Relaxed structures from a DFT study of Sc on Co's site at the basal ⟨a⟩ edge dislocation in Co (P63/mmc)

They can include metastable forms and reference structures, such as a clean host or a free molecule. Learned potentials proposed many of the starting structures, and made any amorphous part.

The defect in the dipole's cell (Co743Sc, net moment 1231 μB), relaxed in RPBE with the first 506 atoms held:
744
Lattice="39.1538 0 0 0.0682 24.4975 2.1788 0 0 8.7151" pbc="T T T"
Co 9.427 5.296 0.511
Co 12.111 5.293 0.528
Co 4.012 5.225 0.642
Co 6.728 5.303 0.561
Co 14.832 5.261 0.603
Co 38.115 0.956 0.746
Co 1.569 1.085 0.725
Co 17.309 1.12 0.718
Co 4.181 1.202 0.7
Co 14.694 1.227 0.691
Co 6.795 1.272 0.68
Co 9.428 1.291 0.673
Co 12.07 1.279 0.676
Co 25.227 4.828 0.71
Co 27.77 4.785 0.712
Co 30.311 4.782 0.713
Co 32.853 4.818 0.712
Co 22.678 4.904 0.705
Co 35.397 4.888 0.71
Co 20.113 5.01 0.694
Co 37.952 4.985 0.704
Co 1.378 5.101 0.686
Co 17.511 5.135 0.667
Co 35.516 0.841 0.763
Co 5.88 9.446 0.857
Co 10.704 9.447 0.927
Co 8.297 9.457 0.914
Co 13.114 9.45 0.887
Co 8.098 3.301 1.234
Co 10.758 3.294 1.22
Co 2.815 3.167 1.345
Co 16.056 3.208 1.316
Co 5.452 3.277 1.287
Co 13.414 3.287 1.257
Co 34.178 2.823 1.438
Co 36.756 2.914 1.421
Co 0.197 3.033 1.391
Co 18.688 3.068 1.37
Co 26.546 6.84 1.409
Co 29.05 6.818 1.407
Co 31.555 6.834 1.409
Co 24.046 6.899 1.417
Co 34.058 6.886 1.416
Co 21.556 6.989 1.432
Co 36.555 6.968 1.428
Co 39.034 7.077 1.449
Co 33.972 10.98 1.388
Co 36.426 11.074 1.426
Co 36.335 15.195 1.408
Co 19.091 7.109 1.463
Co 2.326 7.209 1.496
Co 16.668 7.256 1.538
Co 19.27 11.233 1.478
Co 38.873 11.199 1.466
Co 2.159 11.333 1.507
Co 16.831 11.371 1.524
Co 38.774 15.333 1.453
Co 2.073 15.455 1.482
Co 4.541 15.55 1.504
Co 16.923 15.485 1.489
Co 7.018 15.61 1.521
Co 9.498 15.634 1.53
Co 11.977 15.621 1.527
Co 14.454 15.571 1.511
Co 4.726 7.351 1.606
Co 4.603 11.448 1.552
Co 7.053 11.51 1.598
Co 9.497 11.519 1.625
Co 11.937 11.513 1.614
Co 14.385 11.471 1.573
Co 7.105 7.394 1.748
Co 14.284 7.38 1.679
Co 9.499 7.357 1.81
Co 11.901 7.366 1.789
Co 8.084 5.301 2.708
Co 10.768 5.293 2.689
Co 13.466 5.29 2.739
Co 2.685 5.163 2.847
Co 16.184 5.202 2.819
Co 5.364 5.279 2.782
Co 24.104 8.946 2.848
Co 26.58 8.887 2.831
Co 29.059 8.865 2.824
Co 31.539 8.88 2.83
Co 34.017 8.931 2.846
Co 36.408 13.135 2.837
Co 36.248 17.255 2.838
Co 36.815 0.895 2.934
Co 0.264 1.021 2.915
Co 2.875 1.147 2.892
Co 5.487 1.244 2.867
Co 16.001 1.18 2.883
Co 8.109 1.286 2.854
Co 10.75 1.288 2.852
Co 13.384 1.26 2.861
Co 26.499 4.802 2.89
Co 29.041 4.779 2.891
Co 31.582 4.795 2.891
Co 34.124 4.849 2.89
Co 23.953 4.862 2.887
Co 36.673 4.933 2.886
Co 0.084 5.042 2.875
Co 21.398 4.954 2.88
Co 18.818 5.07 2.862
Co 21.639 9.041 2.872
Co 36.488 9.019 2.867
Co 38.945 9.135 2.894
Co 19.189 9.169 2.905
Co 2.234 9.27 2.934
Co 38.848 13.268 2.879
Co 2.138 13.397 2.919
Co 16.854 13.429 2.932
Co 38.682 17.392 2.898
Co 2 17.507 2.923
Co 4.494 17.596 2.936
Co 14.507 17.618 2.94
Co 6.996 17.656 2.944
Co 9.501 17.681 2.947
Co 12.005 17.668 2.946
Co 1.774 21.559 2.94
Co 4.356 21.657 2.92
Co 6.929 21.723 2.91
Co 12.077 21.736 2.91
Co 14.652 21.68 2.919
Co 9.502 21.751 2.907
Co 16.754 9.315 2.956
Co 4.665 9.403 2.997
Co 14.325 9.43 3.032
Co 4.591 13.5 2.958
Co 14.402 13.522 2.971
Co 7.047 13.562 2.987
Co 9.499 13.581 2.998
Co 11.949 13.57 2.994
Co 38.328 21.434 2.974
Co 9.501 9.449 3.107
Co 7.091 9.462 3.068
Co 11.908 9.45 3.091
Co 6.774 3.299 3.437
Co 9.428 3.297 3.399
Co 12.088 3.293 3.412
Co 1.503 3.099 3.549
Co 17.375 3.14 3.523
Co 4.133 3.23 3.496
Co 14.736 3.26 3.465
Co 32.892 2.789 3.622
Co 35.466 2.864 3.609
Co 19.995 3.001 3.57
Co 38.051 2.971 3.586
Co 27.798 6.824 3.586
Co 30.302 6.821 3.586
Co 22.799 6.94 3.602
Co 25.295 6.865 3.591
Co 32.807 6.855 3.591
Co 35.308 6.923 3.6
Co 20.319 7.046 3.622
Co 37.798 7.02 3.615
Co 1.109 7.141 3.646
Co 32.744 10.949 3.552
Co 35.2 11.022 3.585
Co 37.65 11.134 3.625
Co 37.553 15.265 3.612
Co 0.845 15.397 3.647
Co 3.142 19.59 3.646
Co 15.861 19.616 3.647
Co 5.689 19.667 3.643
Co 8.231 19.712 3.642
Co 10.772 19.718 3.642
Co 13.314 19.685 3.644
Co 36.955 23.383 3.635
Co 0.411 23.512 3.613
Co 3.012 23.633 3.595
Co 5.606 23.722 3.579
Co 13.402 23.739 3.573
Co 15.998 23.662 3.589
Co 8.2 23.768 3.565
Co 10.802 23.773 3.561
Co 17.873 7.18 3.671
Co 3.531 7.281 3.721
Co 0.939 11.266 3.665
Co 18.051 11.304 3.68
Co 3.38 11.396 3.708
Co 15.61 11.429 3.727
Co 3.305 15.506 3.672
Co 15.69 15.533 3.68
Co 5.779 15.585 3.692
Co 8.258 15.627 3.706
Co 10.738 15.632 3.709
Co 13.216 15.601 3.699
Co 37.147 19.369 3.677
Co 0.583 19.487 3.654
Co 15.473 7.331 3.782
Co 5.828 11.487 3.755
Co 8.277 11.519 3.794
Co 10.717 11.517 3.803
Co 13.16 11.499 3.775
Co 5.916 7.396 3.861
Co 13.095 7.382 3.925
Co 8.299 7.373 3.97
Co 10.701 7.354 3.988
Co 6.728 5.302 4.919
Co 9.427 5.296 4.868
Co 12.111 5.294 4.886
Co 14.694 1.227 5.049
Co 6.795 1.272 5.037
Co 9.428 1.291 5.031
Co 12.07 1.279 5.034
Co 1.378 5.101 5.043
Co 17.511 5.135 5.024
Co 4.011 5.226 4.999
Co 14.831 5.261 4.96
Co 25.342 8.911 5.017
Co 27.82 8.871 5.004
Co 30.299 8.868 5.004
Co 32.779 8.901 5.016
Co 22.87 8.989 5.038
Co 35.254 8.971 5.035
Co 35.186 13.076 4.993
Co 37.628 13.2 5.037
Co 35.516 0.841 5.121
Co 38.115 0.956 5.104
Co 1.569 1.085 5.083
Co 17.309 1.12 5.075
Co 4.181 1.202 5.058
Co 25.227 4.828 5.067
Co 27.77 4.785 5.07
Co 30.311 4.782 5.07
Co 32.853 4.818 5.07
Co 22.678 4.904 5.063
Co 35.397 4.888 5.068
Co 20.113 5.01 5.052
Co 37.952 4.985 5.061
Co 20.412 9.102 5.065
Co 37.719 9.074 5.058
Co 1.014 9.201 5.09
Co 17.97 9.241 5.106
Co 3.45 9.34 5.14
Co 0.915 13.334 5.078
Co 18.077 13.368 5.088
Co 3.363 13.453 5.117
Co 15.628 13.481 5.131
Co 37.459 17.326 5.054
Co 0.76 17.452 5.092
Co 3.245 17.555 5.109
Co 5.744 17.63 5.119
Co 13.257 17.647 5.123
Co 15.755 17.58 5.113
Co 8.248 17.673 5.125
Co 10.753 17.679 5.126
Co 0.477 21.499 5.134
Co 3.067 21.612 5.108
Co 15.941 21.639 5.106
Co 5.642 21.695 5.093
Co 8.215 21.742 5.087
Co 10.789 21.749 5.087
Co 13.364 21.713 5.092
Co 5.88 9.446 5.214
Co 15.539 9.382 5.171
Co 13.114 9.45 5.245
Co 5.819 13.536 5.153
Co 8.274 13.576 5.174
Co 10.724 13.579 5.176
Co 13.175 13.552 5.164
Co 37.018 21.367 5.176
Co 10.704 9.447 5.285
Co 8.297 9.457 5.272
Co 5.452 3.278 5.645
Co 8.099 3.301 5.591
Co 10.759 3.294 5.577
Co 13.414 3.287 5.615
Co 0.197 3.033 5.748
Co 18.688 3.068 5.727
Co 2.815 3.167 5.703
Co 16.056 3.208 5.674
Co 33.972 10.98 5.746
Co 6.902 23.75 5.75
Co 9.5 23.775 5.739
Co 12.103 23.761 5.744
Co 34.178 2.823 5.795
Co 36.756 2.914 5.778
Co 26.546 6.84 5.767
Co 29.05 6.818 5.765
Co 31.555 6.834 5.767
Co 24.046 6.899 5.774
Co 34.058 6.886 5.774
Co 21.556 6.989 5.789
Co 36.555 6.968 5.786
Co 19.091 7.109 5.82
Co 39.034 7.077 5.806
Co 36.426 11.074 5.784
Co 19.27 11.233 5.835
Co 38.873 11.199 5.823
Co 36.335 15.195 5.766
Co 38.774 15.333 5.81
Co 2.073 15.455 5.839
Co 16.923 15.485 5.847
Co 38.447 19.429 5.842
Co 1.865 19.542 5.828
Co 4.416 19.633 5.823
Co 6.96 19.694 5.821
Co 9.501 19.72 5.82
Co 12.043 19.706 5.822
Co 14.587 19.655 5.824
Co 35.649 23.324 5.827
Co 38.261 23.447 5.803
Co 1.712 23.575 5.783
Co 17.298 23.608 5.777
Co 4.309 23.683 5.766
Co 14.7 23.706 5.76
Co 2.326 7.209 5.854
Co 16.668 7.256 5.895
Co 2.159 11.333 5.865
Co 4.603 11.448 5.91
Co 16.831 11.371 5.882
Co 14.385 11.471 5.93
Co 4.541 15.55 5.861
Co 7.018 15.61 5.879
Co 9.498 15.634 5.888
Co 11.977 15.621 5.884
Co 14.454 15.571 5.869
Co 4.726 7.352 5.964
Co 14.284 7.38 6.036
Co 7.053 11.51 5.956
Co 9.497 11.519 5.982
Co 11.937 11.513 5.972
Co 7.105 7.393 6.106
Co 11.901 7.366 6.147
Co 9.498 7.357 6.167
Co 10.768 5.293 7.047
Co 5.364 5.28 7.14
Co 8.084 5.301 7.065
Co 13.467 5.29 7.097
Co 2.875 1.147 7.249
Co 5.487 1.244 7.225
Co 16.001 1.18 7.24
Co 8.109 1.286 7.211
Co 10.75 1.288 7.21
Co 13.385 1.26 7.218
Co 26.499 4.802 7.247
Co 29.041 4.779 7.249
Co 31.582 4.795 7.249
Co 34.124 4.849 7.248
Co 23.953 4.862 7.244
Co 36.673 4.933 7.244
Co 0.084 5.042 7.233
Co 21.398 4.954 7.237
Co 18.818 5.07 7.22
Co 2.685 5.163 7.205
Co 16.184 5.202 7.176
Co 24.104 8.946 7.205
Co 26.58 8.887 7.188
Co 29.059 8.865 7.181
Co 31.539 8.88 7.188
Co 34.017 8.931 7.204
Co 21.639 9.041 7.229
Co 36.488 9.019 7.225
Co 36.408 13.135 7.194
Co 38.848 13.268 7.237
Co 36.248 17.255 7.195
Co 36.815 0.895 7.292
Co 0.264 1.021 7.273
Co 38.945 9.135 7.252
Co 19.189 9.169 7.262
Co 2.234 9.27 7.291
Co 16.754 9.314 7.314
Co 2.138 13.397 7.276
Co 16.854 13.429 7.289
Co 4.591 13.5 7.315
Co 14.402 13.522 7.328
Co 7.047 13.562 7.345
Co 38.682 17.392 7.256
Co 2 17.507 7.28
Co 4.494 17.596 7.293
Co 14.507 17.618 7.297
Co 6.996 17.656 7.302
Co 9.501 17.681 7.305
Co 12.005 17.668 7.304
Co 38.328 21.434 7.332
Co 1.774 21.558 7.298
Co 4.356 21.658 7.278
Co 6.929 21.723 7.268
Co 12.077 21.736 7.267
Co 14.652 21.68 7.276
Co 9.502 21.751 7.265
Co 4.665 9.403 7.354
Co 14.325 9.43 7.389
Co 7.091 9.461 7.426
Co 11.908 9.45 7.449
Co 9.499 13.581 7.356
Co 11.949 13.57 7.351
Co 9.501 9.449 7.464
Co 6.773 3.299 7.794
Co 9.428 3.296 7.756
Co 12.088 3.293 7.769
Co 14.736 3.26 7.823
Co 19.995 3.001 7.927
Co 38.051 2.971 7.944
Co 1.503 3.099 7.906
Co 17.375 3.14 7.881
Co 4.133 3.23 7.853
Co 27.798 6.824 7.944
Co 30.302 6.821 7.944
Co 25.295 6.865 7.948
Co 32.807 6.855 7.948
Co 32.744 10.949 7.909
Co 35.2 11.022 7.943
Co 5.605 23.722 7.937
Co 13.402 23.739 7.93
Co 15.998 23.662 7.947
Co 8.2 23.768 7.922
Co 10.802 23.773 7.919
Co 32.892 2.789 7.979
Co 35.466 2.864 7.967
Co 22.799 6.94 7.959
Co 35.308 6.923 7.958
Co 20.319 7.046 7.98
Co 37.798 7.02 7.973
Co 1.109 7.141 8.003
Co 17.873 7.18 8.028
Co 37.65 11.134 7.982
Co 0.939 11.266 8.022
Co 18.051 11.304 8.037
Co 37.553 15.265 7.969
Co 0.845 15.397 8.005
Co 3.305 15.506 8.03
Co 15.69 15.532 8.037
Co 5.779 15.585 8.049
Co 37.147 19.368 8.035
Co 0.583 19.487 8.012
Co 3.142 19.59 8.003
Co 15.861 19.616 8.005
Co 5.689 19.667 8
Co 8.231 19.712 7.999
Co 10.772 19.718 8
Co 13.314 19.685 8.001
Co 36.955 23.383 7.993
Co 0.411 23.512 7.971
Co 3.012 23.633 7.953
Co 3.531 7.281 8.078
Co 15.473 7.33 8.139
Co 3.38 11.396 8.066
Co 15.61 11.429 8.085
Co 5.828 11.487 8.112
Co 13.16 11.5 8.132
Co 8.258 15.627 8.063
Co 10.738 15.632 8.067
Co 13.216 15.601 8.056
Co 5.916 7.397 8.218
Co 8.276 11.519 8.152
Co 10.717 11.517 8.16
Co 8.298 7.372 8.327
Co 10.701 7.354 8.346
Co 13.095 7.382 8.282
Co 35.186 13.076 9.35
Co 25.342 8.911 9.374
Co 27.82 8.871 9.362
Co 30.299 8.868 9.361
Co 32.779 8.901 9.373
Co 22.87 8.989 9.395
Co 35.254 8.971 9.392
Co 20.412 9.102 9.423
Co 37.719 9.074 9.416
Co 1.014 9.201 9.448
Co 37.628 13.2 9.395
Co 0.915 13.334 9.435
Co 18.077 13.368 9.446
Co 37.459 17.326 9.411
Co 0.76 17.452 9.449
Co 5.642 21.695 9.45
Co 8.215 21.742 9.444
Co 10.789 21.749 9.444
Co 13.364 21.713 9.449
Co 17.97 9.241 9.464
Co 3.45 9.34 9.498
Co 15.539 9.382 9.529
Co 3.363 13.453 9.475
Co 5.819 13.536 9.511
Co 15.628 13.481 9.489
Co 8.274 13.576 9.531
Co 10.724 13.579 9.534
Co 13.175 13.551 9.521
Co 3.245 17.555 9.466
Co 5.744 17.63 9.477
Co 13.257 17.647 9.48
Co 15.755 17.58 9.471
Co 8.248 17.673 9.482
Co 10.753 17.679 9.484
Co 37.018 21.367 9.533
Co 0.477 21.499 9.492
Co 3.066 21.612 9.465
Co 15.941 21.639 9.463
Co 1.712 23.575 10.14
Co 17.298 23.608 10.134
Co 4.309 23.683 10.124
Co 6.902 23.75 10.108
Co 14.7 23.706 10.117
Co 9.5 23.776 10.097
Co 12.103 23.761 10.102
Co 38.447 19.429 10.2
Co 1.865 19.542 10.185
Co 4.416 19.632 10.18
Co 6.96 19.694 10.178
Co 9.501 19.72 10.178
Co 12.043 19.706 10.179
Co 14.587 19.655 10.181
Co 35.649 23.324 10.184
Co 38.261 23.447 10.16
Co 19.919 0.994 0.738
Co 27.726 0.723 0.788
Co 30.337 0.738 0.788
Co 25.124 0.769 0.772
Co 32.929 0.768 0.777
Co 22.521 0.876 0.755
Co 33.907 15.073 1.347
Co 29.031 2.747 1.445
Co 23.882 2.838 1.429
Co 26.457 2.769 1.442
Co 31.607 2.77 1.446
Co 21.293 2.943 1.408
Co 26.615 10.928 1.364
Co 29.067 10.91 1.359
Co 31.518 10.927 1.365
Co 24.159 10.99 1.395
Co 21.709 11.099 1.437
Co 24.25 15.095 1.354
Co 21.817 15.224 1.421
Co 19.378 15.365 1.46
Co 26.7 16.965 2.567
Co 31.469 17.097 2.602
Co 29.063 17.176 2.571
Co 29.075 12.964 2.733
Co 33.85 17.125 2.725
Co 24.332 17.157 2.742
Co 24.173 13.037 2.797
Co 26.63 12.965 2.757
Co 31.514 12.979 2.753
Co 33.964 13.029 2.793
Co 21.735 13.165 2.845
Co 23.828 0.825 2.948
Co 34.222 0.798 2.949
Co 21.226 0.925 2.928
Co 18.615 1.058 2.907
Co 19.298 13.302 2.888
Co 21.917 17.286 2.851
Co 19.476 17.423 2.901
Co 17 17.532 2.925
Co 17.226 21.59 2.932
Co 26.424 0.739 2.959
Co 29.03 0.735 2.974
Co 31.63 0.742 2.964
Co 22.411 21.347 2.996
Co 24.992 21.318 3.028
Co 35.71 21.304 3.017
Co 19.812 21.473 2.956
Co 30.458 21.211 3.109
Co 33.083 21.212 3.069
Co 27.853 21.282 3.097
Co 30.277 15.04 3.443
Co 27.842 10.914 3.539
Co 30.292 10.915 3.539
Co 25.458 15.011 3.49
Co 27.879 15.009 3.451
Co 32.693 15.038 3.492
Co 25.172 2.8 3.617
Co 27.742 2.754 3.625
Co 30.32 2.756 3.625
Co 22.589 2.888 3.598
Co 22.933 11.039 3.594
Co 25.386 10.954 3.557
Co 20.489 11.166 3.636
Co 35.12 15.129 3.558
Co 23.037 15.159 3.568
Co 20.601 15.298 3.621
Co 21.196 23.425 3.624
Co 18.594 23.55 3.605
Co 18.153 15.427 3.654
Co 34.517 19.247 3.727
Co 23.528 19.267 3.69
Co 20.969 19.401 3.664
Co 18.403 19.518 3.65
Co 26.447 23.198 3.667
Co 29.123 23.232 3.686
Co 31.745 23.231 3.677
Co 23.799 23.318 3.657
Co 34.35 23.28 3.66
Sc 26.374 19.208 3.759
Co 31.818 19.188 3.805
Co 29.232 19.207 3.851
Co 27.901 17.073 4.767
Co 30.289 17.122 4.752
Co 32.67 17.088 4.836
Co 27.852 12.96 4.922
Co 30.293 12.97 4.916
Co 25.473 16.988 4.872
Co 25.404 12.991 4.958
Co 32.739 12.996 4.951
Co 22.953 13.091 4.997
Co 20.517 13.233 5.046
Co 23.119 17.226 4.986
Co 35.046 17.184 4.968
Co 30.332 0.729 5.146
Co 25.13 0.772 5.136
Co 32.928 0.765 5.134
Co 22.526 0.865 5.112
Co 19.92 0.991 5.095
Co 20.698 17.357 5.06
Co 18.24 17.481 5.094
Co 18.52 21.533 5.121
Co 27.723 0.727 5.152
Co 23.799 21.232 5.208
Co 34.394 21.245 5.221
Co 21.128 21.404 5.154
Co 29.076 21.188 5.302
Co 31.755 21.196 5.272
Co 26.432 21.269 5.351
Co 29.082 15.028 5.619
Co 31.487 15.028 5.645
Co 26.615 10.929 5.725
Co 29.068 10.91 5.718
Co 31.518 10.927 5.723
Co 26.675 15.01 5.652
Co 24.235 15.061 5.717
Co 33.908 15.071 5.705
Co 29.031 2.747 5.803
Co 23.881 2.838 5.786
Co 26.457 2.774 5.801
Co 31.606 2.768 5.802
Co 21.295 2.941 5.763
Co 24.157 10.99 5.754
Co 21.709 11.098 5.794
Co 21.816 15.229 5.776
Co 19.377 15.365 5.818
Co 19.688 19.461 5.834
Co 17.131 19.569 5.827
Co 33.045 23.243 5.848
Co 22.515 23.346 5.811
Co 25.12 23.257 5.843
Co 19.899 23.483 5.791
Co 33.161 19.202 5.947
Co 22.277 19.338 5.858
Co 35.841 19.306 5.876
Co 27.789 23.223 5.855
Co 30.423 23.209 5.855
Co 24.945 19.171 6.023
Co 30.479 19.189 6.02
Co 27.849 19.183 6.096
Co 26.682 17.135 6.935
Co 29.093 17.115 6.918
Co 31.482 17.103 6.962
Co 26.628 12.971 7.118
Co 29.072 12.968 7.094
Co 31.513 12.978 7.11
Co 24.295 17.094 7.11
Co 33.857 17.12 7.084
Co 24.178 13.037 7.161
Co 33.964 13.029 7.151
Co 21.735 13.16 7.2
Co 19.298 13.301 7.246
Co 21.909 17.288 7.211
Co 26.427 0.747 7.32
Co 29.031 0.724 7.33
Co 31.633 0.744 7.318
Co 23.823 0.817 7.301
Co 34.224 0.799 7.306
Co 21.221 0.929 7.281
Co 18.613 1.059 7.264
Co 19.472 17.423 7.259
Co 16.999 17.533 7.283
Co 22.435 21.336 7.348
Co 19.815 21.472 7.311
Co 17.226 21.59 7.289
Co 33.082 21.211 7.424
Co 35.711 21.303 7.374
Co 25.088 21.202 7.464
Co 27.766 21.2 7.52
Co 30.438 21.204 7.463
Co 27.875 15.032 7.796
Co 30.281 15.033 7.808
Co 27.841 10.914 7.896
Co 30.292 10.917 7.898
Co 25.387 10.953 7.914
Co 25.462 15.045 7.851
Co 32.695 15.038 7.85
Co 23.025 15.14 7.933
Co 35.122 15.128 7.917
Co 25.169 2.799 7.974
Co 27.745 2.754 7.982
Co 30.32 2.755 7.981
Co 22.589 2.888 7.955
Co 22.932 11.041 7.953
Co 20.488 11.164 7.994
Co 20.597 15.296 7.978
Co 18.152 15.427 8.012
Co 20.971 19.402 8.019
Co 18.405 19.518 8.007
Co 26.448 23.21 8.025
Co 29.105 23.214 8.031
Co 31.739 23.223 8.031
Co 23.817 23.301 8
Co 34.349 23.279 8.017
Co 21.203 23.418 7.978
Co 18.595 23.549 7.962
Co 34.513 19.247 8.084
Co 23.572 19.258 8.053
Co 26.399 19.206 8.166
Co 29.156 19.194 8.191
Co 31.815 19.194 8.164
Co 27.879 17.119 9.082
Co 30.279 17.124 9.114
Co 25.509 17.117 9.193
Co 32.665 17.094 9.193
Co 25.398 12.996 9.313
Co 27.858 12.965 9.276
Co 30.292 12.975 9.278
Co 32.739 12.996 9.308
Co 23.117 17.207 9.345
Co 35.045 17.184 9.327
Co 22.955 13.096 9.362
Co 20.517 13.232 9.402
Co 20.7 17.36 9.419
Co 18.239 17.481 9.452
Co 21.112 21.411 9.506
Co 18.518 21.534 9.477
Co 31.77 21.206 9.624
Co 34.397 21.247 9.577
Co 23.717 21.288 9.554
Co 26.424 21.155 9.721
Co 29.139 21.21 9.653
Co 26.67 14.991 9.979
Co 31.486 15.03 10.001
Co 29.076 15.051 9.981
Co 19.896 23.487 10.149
Co 24.849 19.22 10.184
Co 22.256 19.339 10.21
Co 35.841 19.306 10.233
Co 19.684 19.462 10.191
Co 17.13 19.569 10.184
Co 27.776 23.211 10.193
Co 30.426 23.219 10.215
Co 33.047 23.247 10.206
Co 25.13 23.258 10.175
Co 22.505 23.361 10.172
Co 27.887 19.198 10.283
Co 33.164 19.207 10.302
Co 30.492 19.203 10.363
